Relaxed crystal structures

BaDyCuSe3 (Cmcm), relaxed in r2SCAN+rVV10:
{"group": "Cmcm", "cell": {"a": 4.139, "b": 13.909, "c": 10.563}, "sites": [["Ba", "4c", 0, 0.746, 0.25], ["Dy", "4a", 0, 0, 0], ["Cu", "4c", 0, 0.467, 0.25], ["Se", "8f", 0, 0.3652, 0.0611], ["Se", "4c", 0, 0.0678, 0.25]]}

NaDyTe2 (R-3m), relaxed in r2SCAN+rVV10:
{"group": "R-3m", "cell": {"a": 4.386, "c": 22.273}, "sites": [["Na", "3a", 0, 0, 0], ["Dy", "3b", 0, 0, 0.5], ["Te", "6c", 0, 0, 0.2451]]}

LiDyTe2 (R-3m), relaxed in r2SCAN+rVV10:
{"group": "R-3m", "cell": {"a": 4.314, "c": 21.031}, "sites": [["Li", "3a", 0, 0, 0], ["Dy", "3b", 0, 0, 0.5], ["Te", "6c", 0, 0, 0.2515]]}

DyInTe2 (R-3m), relaxed in r2SCAN+rVV10:
{"group": "R-3m", "cell": {"a": 4.36, "c": 24.074}, "sites": [["In", "3a", 0, 0, 0], ["Dy", "3b", 0, 0, 0.5], ["Te", "6c", 0, 0, 0.2403]]}

DyInS2 (R-3m), relaxed in r2SCAN+rVV10:
{"group": "R-3m", "cell": {"a": 3.947, "c": 22.374}, "sites": [["In", "3a", 0, 0, 0], ["Dy", "3b", 0, 0, 0.5], ["S", "6c", 0, 0, 0.2343]]}

TlDy2InSe4 (R-3m), relaxed in r2SCAN+rVV10:
{"group": "R-3m", "cell": {"a": 4.109, "c": 46.126}, "sites": [["Tl", "3a", 0, 0, 0], ["In", "3b", 0, 0, 0.5], ["Dy", "6c", 0, 0, 0.2497], ["Se", "6c", 0, 0, 0.1184], ["Se", "6c", 0, 0, 0.3825]]}

TlDy4In3Se8 (R-3m), relaxed in r2SCAN+rVV10:
{"group": "R-3m", "cell": {"a": 4.101, "c": 92.197}, "sites": [["Tl", "3a", 0, 0, 0], ["In", "3b", 0, 0, 0.5], ["In", "6c", 0, 0, 0.2498], ["Dy", "6c", 0, 0, 0.1251], ["Dy", "6c", 0, 0, 0.3752], ["Se", "6c", 0, 0, 0.0593], ["Se", "6c", 0, 0, 0.1908], ["Se", "6c", 0, 0, 0.3087], ["Se", "6c", 0, 0, 0.441]]}

TlDy4In3Se8 (R-3m), relaxed in r2SCAN+rVV10:
{"group": "R-3m", "cell": {"a": 8.201, "c": 23.052}, "sites": [["Tl", "3a", 0, 0, 0], ["In", "9e", 0.5, 0, 0], ["Dy", "3b", 0, 0, 0.5], ["Dy", "9d", 0.5, 0, 0.5], ["Se", "6c", 0, 0, 0.2363], ["Se", "18h", 0.4994, 0.5006, 0.2361]]}

TlDy4In3Se8 (P-6m2), relaxed in r2SCAN+rVV10:
{"group": "P-6m2", "cell": {"a": 4.086, "c": 30.916}, "sites": [["Tl", "1e", "2/3", "1/3", 0], ["In", "1f", "2/3", "1/3", 0.5], ["In", "2h", "1/3", "2/3", 0.2504], ["Dy", "2g", 0, 0, 0.1256], ["Dy", "2g", 0, 0, 0.3752], ["Se", "2h", "1/3", "2/3", 0.0739], ["Se", "2i", "2/3", "1/3", 0.1778], ["Se", "2i", "2/3", "1/3", 0.3231], ["Se", "2h", "1/3", "2/3", 0.4273]]}
